Relaxed point defects in Bi2GeTeO8 (P2/c)

Each is one defect in a periodic cell, named by the atoms that it adds and removes. Nearby atoms may have rearranged, and its site needn't be the most stable one. Unless it was free, the lattice is the bulk crystal's, which may come from another functional.

One interstitial Cl atom (Bi16ClGe8O64Te8, charge -1), loosely relaxed in r2SCAN:
97
Lattice="-10.787 0 0.0022 -5.3935 9.622 0.0011 2.3756 0 -11.3595" pbc="T T T"
Ge -8.363 4.803 -11.347
O -4.57 5.781 -10.882
O -4.533 1.025 -10.666
O 0.888 1.023 -10.701
O -1.745 1.281 -10.747
O -7.206 1.47 -10.735
O -9.961 5.803 -10.657
O -7.211 6.218 -10.675
O -1.845 6.187 -10.75
O -2.431 3.685 -10.095
O -0.045 3.1 -9.658
O -5.529 8.054 -9.685
O -8.227 8.909 -9.672
O -13.472 9.117 -9.675
O -5.502 3.185 -9.625
O -8.176 4.116 -9.638
O -10.93 7.938 -9.591
Bi -11.675 4.846 -8.677
Bi -1.057 0.124 -8.597
Cl -3.626 5.14 -8.565
Bi -6.184 0.136 -8.52
Bi -9.016 2.442 -8.493
Bi -3.61 2.537 -8.496
Bi -9.02 7.25 -8.497
Bi -6.358 4.847 -8.402
Bi -3.618 7.686 -8.449
O -7.088 7.947 -7.46
O -7.181 3.118 -7.379
O -1.742 3.222 -7.405
O -9.85 4.128 -7.395
O -9.785 8.948 -7.385
O -4.559 9.193 -7.357
O -12.455 8.091 -7.348
O -4.775 3.707 -6.949
O -2.704 1.063 -6.365
O -8.058 5.819 -6.388
O -10.796 6.244 -6.366
O -8.13 1.056 -6.324
O -5.49 1.303 -6.301
O -0.018 1.52 -6.288
O -5.381 6.21 -6.309
O -2.675 5.838 -6.224
Te -1.544 2.457 -5.653
Ge -9.658 4.819 -5.689
Te -6.905 7.228 -5.693
Ge -9.617 9.614 -5.658
Ge -9.646 0.097 -5.631
Te -6.943 2.401 -5.619
Ge -4.237 4.801 -5.59
Te -12.311 7.229 -5.639
O -8.49 3.405 -4.985
O -11.192 3.866 -4.96
O -8.423 8.216 -5.046
O -13.837 8.27 -5.004
O -5.772 8.64 -4.99
O -3.046 3.407 -4.906
O -11.111 8.579 -4.936
O -5.882 3.801 -4.757
O -3.955 0.661 -3.971
O -9.381 5.536 -4.009
O -6.707 6.483 -3.951
O -9.404 0.703 -3.925
O -6.737 1.593 -3.904
O -1.304 1.673 -3.922
O -3.989 5.484 -3.917
O -12.113 6.503 -3.887
Bi -7.516 4.727 -2.905
Bi -7.452 9.524 -2.878
Bi -4.806 2.294 -2.833
Bi -10.198 2.372 -2.817
Bi -2.092 4.727 -2.801
Bi -4.808 7.138 -2.837
Bi -10.198 7.163 -2.83
Bi -12.938 9.517 -2.822
O -2.873 1.576 -1.771
O -5.596 5.442 -1.795
O -8.281 6.501 -1.807
O -5.648 0.641 -1.717
O -0.211 0.693 -1.739
O -8.306 1.646 -1.746
O -11.005 5.511 -1.676
O -13.684 6.477 -1.743
O -3.718 3.785 -0.927
O -6.551 3.366 -0.771
O -11.897 3.381 -0.691
O -9.206 3.83 -0.706
O -11.971 8.198 -0.65
O -6.55 8.246 -0.689
O -14.625 8.621 -0.689
O -9.276 8.561 -0.737
Te -2.658 2.384 -0.06
Ge -5.362 4.771 -0.108
Ge -10.758 0.058 -0.034
Te -8.06 2.428 -0.018
Te -13.489 7.21 0.002
Te -8.069 7.207 -0.045
Ge -10.781 9.589 -0.03

One interstitial Cl atom (Bi16ClGe8O64Te8, charge +1), loosely relaxed in r2SCAN:
97
Lattice="-10.787 0 0.0022 -5.3935 9.622 0.0011 2.3756 0 -11.3595" pbc="T T T"
Te -11.056 7.209 -11.329
O -6.995 5.913 -10.794
O 0.865 0.998 -10.668
O -4.556 1.082 -10.689
O -7.204 1.4 -10.668
O -1.828 1.407 -10.704
O -9.982 5.719 -10.721
O -4.423 5.87 -10.658
O -1.794 6.174 -10.671
Cl -7.963 7.484 -10.02
O -8.2 4.108 -9.651
O -2.788 4.063 -9.679
O -5.393 8.013 -9.657
O -0.111 3.141 -9.633
O -5.515 3.213 -9.641
O -10.881 7.916 -9.575
O -13.537 8.941 -9.639
O -8.375 9.139 -9.617
Bi -6.291 0.049 -8.582
Bi -1.002 4.827 -8.637
Bi -9.019 2.493 -8.477
Bi -3.672 2.475 -8.463
Bi -6.328 4.894 -8.52
Bi -3.577 7.286 -8.527
Bi -0.903 0.034 -8.376
Bi -9.381 6.981 -7.836
O -1.731 3.124 -7.434
O -7.102 3.159 -7.419
O -4.441 4.169 -7.387
O -12.448 7.95 -7.394
O -7.186 7.927 -7.381
O -4.443 8.918 -7.358
O -9.831 4.16 -7.343
O -9.855 8.958 -7.291
O -8.034 0.99 -6.376
O -2.653 0.976 -6.362
O 0.008 1.406 -6.367
O -5.34 1.453 -6.322
O -8.064 5.801 -6.281
O -2.649 5.817 -6.343
O -5.374 6.241 -6.33
O -10.761 6.228 -6.183
Ge -9.586 0.015 -5.661
Te -6.887 2.394 -5.679
Te -1.532 2.39 -5.676
Ge -4.207 4.83 -5.667
Ge -4.222 0.023 -5.621
Ge -9.621 4.691 -5.587
Te -12.341 7.237 -5.621
Te -6.87 7.233 -5.631
O -8.435 3.335 -4.994
O -3.059 3.377 -5.022
O -11.173 3.783 -4.968
O -5.773 3.832 -4.989
O -13.864 8.202 -4.992
O -8.452 8.171 -4.991
O -5.764 8.659 -4.971
O -11.181 8.637 -4.931
O -9.345 0.691 -3.976
O -3.961 5.494 -3.964
O -3.944 0.676 -3.949
O -1.303 1.647 -3.939
O -6.667 1.661 -3.934
O -9.356 5.41 -3.915
O -12.103 6.48 -3.89
O -6.665 6.473 -3.911
Bi -4.744 2.359 -2.888
Bi -7.414 4.701 -2.856
Bi -10.17 2.327 -2.832
Bi -2.103 4.74 -2.817
Bi -10.143 7.102 -2.822
Bi -4.752 7.154 -2.807
Bi -12.859 9.545 -2.845
Bi -7.451 9.533 -2.835
O -5.6 0.726 -1.752
O -2.89 1.619 -1.752
O -8.199 6.438 -1.769
O -0.199 0.689 -1.703
O -8.273 1.634 -1.745
O -11.023 5.489 -1.687
O -5.572 5.487 -1.715
O -13.668 6.466 -1.722
O -9.305 3.717 -0.761
O -11.956 3.343 -0.705
O -6.594 3.451 -0.693
O -3.831 3.769 -0.707
O -6.456 8.213 -0.718
O -11.971 8.294 -0.7
O -14.608 8.596 -0.658
O -9.156 8.592 -0.73
Ge -5.428 0.139 -0.052
Te -7.938 7.224 -0.055
Ge -10.734 0.017 0.003
Te -8.097 2.433 -0.019
Te -2.679 2.361 -0.014
Ge -10.826 4.703 -0.029
Ge -5.352 4.795 -0.023

One interstitial Cl atom (Bi16ClGe8O64Te8, charge +3), loosely relaxed in r2SCAN:
97
Lattice="-10.787 0 0.0022 -5.3935 9.622 0.0011 2.3756 0 -11.3595" pbc="T T T"
O -4.62 5.723 -10.754
O -4.552 1 -10.675
O 0.88 1.031 -10.688
O -7.281 1.385 -10.688
O -1.815 1.431 -10.673
O -9.946 5.885 -10.665
O -7.241 6.214 -10.673
O -1.763 6.328 -10.641
Cl -3.027 7.295 -10.205
O -13.456 8.797 -9.874
O -5.527 3.153 -9.658
O -8.215 4.112 -9.674
O -2.811 4.177 -9.69
O -5.397 7.961 -9.67
O -10.846 8.068 -9.669
O -8.138 8.943 -9.683
O -0.111 3.168 -9.611
Bi -0.893 0.042 -8.581
Bi -6.408 4.843 -8.631
Bi -8.977 7.306 -8.574
Bi -9.038 2.462 -8.486
Bi -3.622 2.539 -8.51
Bi -11.642 4.886 -8.442
Bi -6.278 0.049 -8.269
Bi -4.003 6.941 -7.67
O -7.12 3.141 -7.439
O -1.723 3.193 -7.424
O -9.818 4.151 -7.39
O -12.554 7.853 -7.441
O -7.03 7.911 -7.443
O -9.831 8.934 -7.373
O -4.413 8.994 -7.363
O -4.443 4.178 -7.334
O -8.031 0.98 -6.378
O -2.642 1 -6.408
O -5.389 1.415 -6.382
O 0.048 1.461 -6.373
O -8.048 5.821 -6.35
O -2.665 5.77 -6.262
O -10.777 6.221 -6.339
O -5.377 6.215 -6.12
Ge -4.179 0.048 -5.675
Ge 1.157 0.039 -5.671
Te -6.933 2.406 -5.685
Te -1.494 2.398 -5.699
Ge -9.601 4.826 -5.672
Ge -4.224 4.637 -5.553
Te -12.268 7.229 -5.639
Te -6.974 7.253 -5.634
O -13.888 8.141 -5.086
O -3.046 3.307 -4.986
O -8.46 3.385 -5.027
O -11.164 3.829 -5.01
O -5.793 3.785 -4.961
O -8.498 8.22 -5.024
O -11.175 8.671 -5.014
O -5.803 8.651 -4.983
O -9.334 0.685 -4.001
O -3.974 0.711 -3.99
O -1.268 1.665 -3.967
O -9.378 5.491 -3.971
O -6.701 1.675 -3.944
O -3.976 5.385 -3.894
O -12.099 6.495 -3.9
O -6.747 6.513 -3.89
Bi -10.131 2.388 -2.976
Bi -4.777 2.348 -2.863
Bi -7.518 4.749 -2.867
Bi -12.848 9.564 -2.885
Bi -7.48 9.563 -2.867
Bi -12.83 4.718 -2.804
Bi -4.77 7.086 -2.848
Bi -10.17 7.167 -2.849
O -0.224 0.764 -1.839
O -8.343 1.587 -1.751
O -5.612 0.73 -1.725
O -2.884 1.673 -1.736
O -11.002 5.525 -1.698
O -5.644 5.483 -1.663
O -13.663 6.429 -1.689
O -8.33 6.447 -1.744
O -6.61 3.275 -0.76
O -11.827 8.267 -0.761
O -6.63 8.326 -0.81
O -14.598 8.607 -0.765
O -11.985 3.45 -0.676
O -9.251 3.765 -0.699
O -3.869 3.827 -0.667
O -9.251 8.63 -0.712
Ge -10.801 0.162 -0.18
Ge -5.529 4.566 -0.081
Te -13.291 7.352 -0.075
Ge -5.343 0.077 -0.023
Te -8.132 2.332 -0.019
Te -2.687 2.431 -0.001
Ge -10.768 4.798 -0.029
Te -8.118 7.236 -0.032

One interstitial Cl atom (Bi16ClGe8O64Te8, charge +5), loosely relaxed in r2SCAN:
97
Lattice="-10.787 0 0.0022 -5.3935 9.622 0.0011 2.3756 0 -11.3595" pbc="T T T"
Ge -8.422 9.604 -11.351
Te -5.556 2.54 -11.321
Ge -8.453 4.657 -11.344
Te -11.071 7.15 -11.344
Te -5.939 7.035 -11.208
O 1.304 1.19 -10.907
O -1.576 1.208 -10.703
O -4.559 5.855 -10.659
O -1.814 6.202 -10.671
O -6.949 1.35 -10.615
O -4.303 1.251 -10.643
O -9.952 5.782 -10.601
O -7.357 6 -10.578
Cl -4.356 9.413 -10.389
O -3.115 8.97 -9.765
O -0.13 3.14 -9.673
O -8.226 3.911 -9.667
O -2.77 4.11 -9.728
O -5.463 3.337 -9.626
O -10.996 8.017 -9.642
O -8.278 8.96 -9.613
O -5.749 7.741 -9.463
Bi -11.737 4.919 -8.629
Bi -9.134 7.281 -8.561
Bi -3.673 2.574 -8.501
Bi -6.564 4.838 -8.455
Bi -1.172 0.071 -8.279
Bi -9.142 2.464 -8.32
Bi -6.326 0.078 -8.218
Bi -3.906 6.973 -8.025
O -1.686 3.155 -7.483
O -7.129 3.02 -7.443
O -9.819 4.218 -7.399
O -4.488 4.247 -7.399
O -12.591 7.889 -7.422
O -7.236 7.91 -7.366
O -4.513 8.922 -7.362
O -9.89 8.923 -7.339
O -7.998 0.908 -6.368
O -2.593 0.929 -6.403
O 0.063 1.463 -6.354
O -2.677 5.777 -6.351
O -5.377 1.393 -6.333
O -7.999 5.752 -6.301
O -10.736 6.281 -6.321
O -5.329 6.312 -6.282
Te -6.922 2.38 -5.658
Te -1.508 2.432 -5.745
Ge -9.595 4.867 -5.682
Te -12.289 7.179 -5.659
Ge -9.591 9.605 -5.65
Ge -4.209 9.585 -5.681
Ge -4.225 4.714 -5.644
Te -6.947 7.225 -5.633
O -8.504 3.309 -5.068
O -3.075 3.305 -5.085
O -11.147 3.831 -5.012
O -5.811 3.816 -5.016
O -13.868 8.115 -5.031
O -8.482 8.19 -4.955
O -11.216 8.675 -4.973
O -5.833 8.692 -4.988
O -9.261 0.642 -4.028
O -3.92 0.705 -3.996
O -1.252 1.715 -3.993
O -3.968 5.36 -3.954
O -6.71 1.707 -3.885
O -9.342 5.432 -3.943
O -12.086 6.472 -3.91
O -6.675 6.533 -3.897
Bi -10.034 2.458 -3.243
Bi -4.647 7.115 -2.979
Bi -12.654 9.437 -3.023
Bi -7.431 9.593 -3.009
Bi -4.749 2.34 -2.844
Bi -12.807 4.702 -2.837
Bi -7.383 4.785 -2.824
Bi -10.131 7.073 -2.795
O -0.134 0.805 -1.94
O -2.858 1.657 -1.757
O -5.554 0.659 -1.72
O -10.995 5.458 -1.651
O -5.626 5.657 -1.692
O -13.644 6.384 -1.719
O -8.245 6.455 -1.658
O -8.301 1.386 -1.572
Ge -9.703 0.475 -0.76
O -6.547 3.519 -0.795
O -3.946 3.835 -0.778
O -14.753 8.388 -0.785
O -12.037 3.412 -0.71
O -9.241 3.71 -0.721
O -12.068 8.297 -0.658
O -9.418 8.395 -0.618
O -6.828 8.583 -0.315
Te -2.812 2.529 -0.074
Ge -5.404 4.937 -0.019

One interstitial Cl atom (Bi16ClGe8O64Te8, atomic moments summing to 0.9 μB), loosely relaxed in r2SCAN:
97
Lattice="-10.787 0 0.0022 -5.3935 9.622 0.0011 2.3756 0 -11.3595" pbc="T T T"
Te -11.044 7.199 -11.339
O -7.118 5.738 -10.757
O -4.529 1.043 -10.688
O 0.859 1.004 -10.672
O -7.175 1.373 -10.661
O -1.845 1.443 -10.692
O -10.006 5.689 -10.712
O -1.791 6.193 -10.669
O -4.395 5.86 -10.612
Cl -7.874 7.35 -10.104
O -2.767 4.058 -9.667
O -8.27 9.068 -9.666
O -0.119 3.142 -9.623
O -5.503 3.183 -9.646
O -8.248 3.967 -9.637
O -10.848 7.927 -9.59
O -5.323 8.114 -9.558
O -13.513 8.939 -9.64
Bi -6.275 0.059 -8.607
Bi -6.382 4.843 -8.577
Bi -0.992 4.844 -8.634
Bi -3.653 2.476 -8.455
Bi -3.587 7.301 -8.491
Bi -0.915 0.041 -8.397
Bi -9.075 2.433 -8.417
Bi -9.343 7.02 -7.872
O -7.121 3.119 -7.429
O -1.723 3.136 -7.421
O -4.45 4.168 -7.4
O -7.191 7.937 -7.384
O -12.43 7.972 -7.39
O -9.836 4.161 -7.339
O -4.439 8.945 -7.321
O -9.832 8.979 -7.295
O -8.034 0.985 -6.343
O -2.658 0.994 -6.336
O 0.02 1.436 -6.316
O -5.343 1.451 -6.314
O -8.07 5.817 -6.289
O -2.642 5.823 -6.347
O -5.371 6.256 -6.346
O -10.747 6.248 -6.213
Te -6.892 2.396 -5.68
Te -1.531 2.403 -5.659
Ge -4.218 4.838 -5.685
Ge -9.589 0.018 -5.637
Ge -4.221 0.031 -5.613
Ge -9.625 4.711 -5.592
Te -12.332 7.243 -5.627
Te -6.868 7.24 -5.636
O -8.441 3.346 -5.005
O -3.067 3.393 -5.026
O -11.187 3.814 -4.963
O -5.778 3.836 -5.006
O -13.856 8.198 -4.984
O -8.445 8.186 -4.983
O -5.766 8.658 -4.96
O -11.173 8.64 -4.932
O -3.976 5.495 -3.974
O -9.347 0.675 -3.95
O -3.966 0.689 -3.935
O -6.679 1.673 -3.935
O -1.317 1.672 -3.919
O -9.363 5.425 -3.926
O -12.106 6.464 -3.907
O -6.654 6.458 -3.93
Bi -4.773 2.385 -2.884
Bi -7.442 4.723 -2.852
Bi -10.163 2.332 -2.826
Bi -2.11 4.728 -2.84
Bi -10.166 7.093 -2.778
Bi -4.758 7.154 -2.811
Bi -12.845 9.534 -2.841
Bi -7.492 9.562 -2.81
O -8.276 1.607 -1.75
O -2.912 1.663 -1.757
O -8.21 6.463 -1.82
O -0.203 0.72 -1.691
O -5.665 0.795 -1.741
O -11.036 5.441 -1.692
O -5.592 5.505 -1.701
O -13.674 6.452 -1.731
O -9.219 8.774 -0.859
O -9.31 3.652 -0.766
O -11.977 3.323 -0.721
O -6.59 3.45 -0.689
O -3.837 3.792 -0.696
O -6.398 8.238 -0.736
O -11.952 8.257 -0.722
O -14.58 8.601 -0.669
Ge -5.353 0.103 -0.084
Ge -10.71 0.026 0.003
Te -8.067 2.396 -0.026
Te -2.697 2.369 -0.004
Ge -10.861 4.637 -0.012
Ge -5.357 4.808 -0.005
Te -7.895 7.281 -0.049

One interstitial Cl atom (Bi16ClGe8O64Te8, charge +2, atomic moments summing to 0.9 μB), loosely relaxed in r2SCAN:
97
Lattice="-10.787 0 0.0022 -5.3935 9.622 0.0011 2.3756 0 -11.3595" pbc="T T T"
Ge -8.356 0.058 -11.354
Te -11.064 7.256 -11.334
O -6.992 5.99 -10.791
O 0.88 1.047 -10.656
O -4.504 1.103 -10.683
O -7.178 1.411 -10.659
O -1.824 1.41 -10.698
O -9.906 5.808 -10.704
O -4.404 5.913 -10.661
O -1.753 6.166 -10.661
Cl -8.102 7.476 -10.058
O -8.185 4.141 -9.663
O -2.796 4.081 -9.678
O -8.298 9.064 -9.687
O -5.507 3.229 -9.634
O -0.112 3.194 -9.648
O -10.874 7.965 -9.587
O -5.5 7.995 -9.639
O -13.564 8.954 -9.643
Bi -6.325 0.062 -8.558
Bi -1.037 4.85 -8.616
Bi -9.025 2.537 -8.502
Bi -3.68 2.485 -8.466
Bi -6.315 4.91 -8.489
Bi -3.611 7.3 -8.536
Bi -0.884 0.078 -8.274
Bi -9.401 6.968 -7.767
O -1.726 3.124 -7.436
O -7.102 3.176 -7.422
O -4.432 4.188 -7.389
O -12.454 7.94 -7.402
O -7.183 7.927 -7.391
O -4.442 8.943 -7.353
O -9.831 4.195 -7.34
O -9.846 8.979 -7.307
O -8.02 0.993 -6.376
O -2.625 0.974 -6.365
O 0.015 1.423 -6.365
O -5.328 1.476 -6.331
O -8.059 5.813 -6.279
O -2.637 5.82 -6.338
O -5.365 6.262 -6.331
O -10.751 6.255 -6.159
Te -6.881 2.409 -5.685
Te -1.533 2.411 -5.67
Ge -4.204 4.845 -5.664
Ge -9.571 0.039 -5.649
Ge -4.219 0.04 -5.632
Ge -9.609 4.683 -5.574
Te -12.354 7.257 -5.615
Te -6.862 7.251 -5.63
O -8.435 3.333 -4.994
O -3.067 3.378 -5.025
O -11.176 3.806 -4.969
O -5.772 3.856 -4.998
O -13.879 8.212 -4.993
O -8.464 8.17 -5.011
O -5.772 8.692 -4.98
O -11.189 8.666 -4.949
O -9.338 0.713 -3.968
O -3.924 0.692 -3.966
O -3.953 5.5 -3.96
O -6.651 1.69 -3.94
O -1.289 1.678 -3.933
O -9.344 5.415 -3.911
O -12.101 6.514 -3.882
O -6.657 6.497 -3.91
Bi -4.71 2.396 -2.935
Bi -12.836 9.572 -2.854
Bi -10.148 2.355 -2.831
Bi -7.391 4.723 -2.842
Bi -12.868 4.764 -2.806
Bi -10.123 7.122 -2.84
Bi -4.73 7.17 -2.82
Bi -7.426 9.564 -2.843
O -5.584 0.768 -1.794
O -8.187 6.468 -1.762
O -0.194 0.73 -1.699
O -2.89 1.626 -1.746
O -8.26 1.655 -1.733
O -11.001 5.511 -1.691
O -5.563 5.522 -1.708
O -13.657 6.481 -1.71
O -11.968 3.385 -0.712
O -6.591 3.482 -0.69
O -9.283 3.754 -0.736
O -3.839 3.777 -0.715
O -6.479 8.279 -0.715
O -11.991 8.354 -0.72
O -14.635 8.609 -0.664
O -9.207 8.583 -0.702
Ge -5.401 0.184 -0.115
Te -7.922 7.26 -0.059
Te -8.073 2.447 -0.009
Te -2.683 2.384 -0.015
Ge -10.811 4.706 -0.045
Ge -5.338 4.811 -0.025

One interstitial Cl atom (Bi16ClGe8O64Te8, charge +4, atomic moments summing to 0.9 μB), loosely relaxed in r2SCAN:
97
Lattice="-10.787 0 0.0022 -5.3935 9.622 0.0011 2.3756 0 -11.3595" pbc="T T T"
O -4.63 5.719 -10.755
O -4.55 1.005 -10.673
O 0.883 1.003 -10.709
O -7.274 1.398 -10.67
O -1.812 1.43 -10.674
O -9.997 5.873 -10.659
O -7.276 6.211 -10.666
O -1.877 6.402 -10.679
Cl -3.115 7.323 -10.206
O -13.464 8.784 -9.88
O -5.52 3.166 -9.659
O -8.228 4.106 -9.668
O -2.799 4.191 -9.704
O -5.405 7.93 -9.659
O -10.862 8.066 -9.661
O -8.136 8.937 -9.685
O -0.106 3.15 -9.614
Bi -0.903 0.037 -8.586
Bi -6.424 4.837 -8.614
Bi -8.986 7.305 -8.566
Bi -9.041 2.447 -8.477
Bi -3.611 2.553 -8.527
Bi -11.619 4.883 -8.465
Bi -6.271 0.06 -8.257
Bi -3.971 6.947 -7.645
O -7.119 3.128 -7.439
O -1.714 3.201 -7.43
O -9.814 4.148 -7.39
O -12.548 7.858 -7.436
O -7.047 7.921 -7.442
O -9.831 8.935 -7.369
O -4.419 8.984 -7.36
O -4.431 4.201 -7.345
O -8.026 0.972 -6.374
O -2.634 0.998 -6.417
O -5.383 1.417 -6.378
O 0.056 1.456 -6.381
O -8.048 5.825 -6.353
O -2.662 5.776 -6.268
O -10.774 6.219 -6.337
O -5.37 6.226 -6.14
Ge 1.163 0.039 -5.665
Ge -4.173 0.055 -5.677
Te -6.934 2.404 -5.68
Te -1.49 2.399 -5.71
Ge -9.601 4.822 -5.672
Ge -4.218 4.624 -5.553
Te -12.252 7.236 -5.632
Te -6.978 7.259 -5.641
O -13.888 8.133 -5.094
O -3.04 3.303 -4.991
O -8.459 3.384 -5.026
O -11.16 3.819 -5.006
O -5.793 3.79 -4.971
O -8.491 8.232 -5.01
O -11.166 8.677 -5.004
O -5.805 8.654 -4.981
O -9.33 0.686 -3.999
O -3.956 0.72 -3.988
O -1.266 1.65 -3.977
O -9.38 5.487 -3.97
O -6.694 1.677 -3.94
O -3.976 5.389 -3.903
O -12.103 6.494 -3.896
O -6.743 6.506 -3.904
Bi -10.133 2.387 -2.974
Bi -7.516 4.744 -2.879
Bi -4.774 7.092 -2.864
Bi -10.175 7.158 -2.851
Bi -12.849 9.569 -2.879
Bi -7.492 9.573 -2.898
Bi -4.779 2.353 -2.848
Bi -12.84 4.72 -2.789
O -0.227 0.754 -1.845
O -5.602 0.722 -1.724
O -8.345 1.592 -1.745
O -2.884 1.674 -1.746
O -11.016 5.525 -1.685
O -5.642 5.481 -1.672
O -13.679 6.443 -1.675
O -8.334 6.435 -1.741
O -6.602 3.274 -0.768
O -6.553 8.238 -0.763
O -14.578 8.652 -0.761
O -11.977 3.433 -0.68
O -9.25 3.77 -0.693
O -3.856 3.825 -0.674
O -11.808 8.26 -0.748
O -9.209 8.643 -0.7
Ge -10.761 0.2 -0.184
Ge -5.517 4.564 -0.095
Te -13.29 7.372 -0.069
Ge -5.344 0.084 -0.016
Te -8.122 2.345 -0.017
Te -2.68 2.418 -0.005
Ge -10.783 4.779 -0.025
Te -8.154 7.2 -0.023
